Relaxed surfaces of Cu2HgGeS4 (I-42m)

Miller indices refer to the conventional cell with roughly a = 5.5 Å, c = 10.6 Å. A slab's termination, or an adsorbate's site, needn't be the most stable one. Unless it was free, the lattice is the bulk crystal's, which may come from another functional.

A (001) slab (6 Cu, 3 Ge, 3 Hg and 12 S atoms), relaxed in r2SCAN+rVV10 with the first 8 atoms held:
24
Lattice="5.4782 0 0 0 5.4782 0 0 0 28.4116" pbc="T T F"
Ge 0 0 12.299
Hg 2.739 2.739 12.299
S 1.237 1.237 13.716
S 4.242 4.242 13.716
Cu 2.739 0 14.914
Cu 0 2.739 14.914
S 3.976 1.503 16.112
S 1.503 3.976 16.112
Hg 0 0 7.011
Ge 2.739 2.739 6.951
S 1.571 1.571 8.514
S 3.907 3.907 8.514
Cu 2.739 0 9.672
Cu 0 2.739 9.672
S 4.242 1.236 10.881
S 1.236 4.242 10.881
Ge 2.739 2.739 17.51
Hg 0 0 17.587
S 1.546 1.546 18.948
S 3.932 3.932 18.948
Cu 2.739 0 20.246
Cu 0 2.739 20.246
S 4.734 0.745 21.134
S 0.745 4.734 21.134
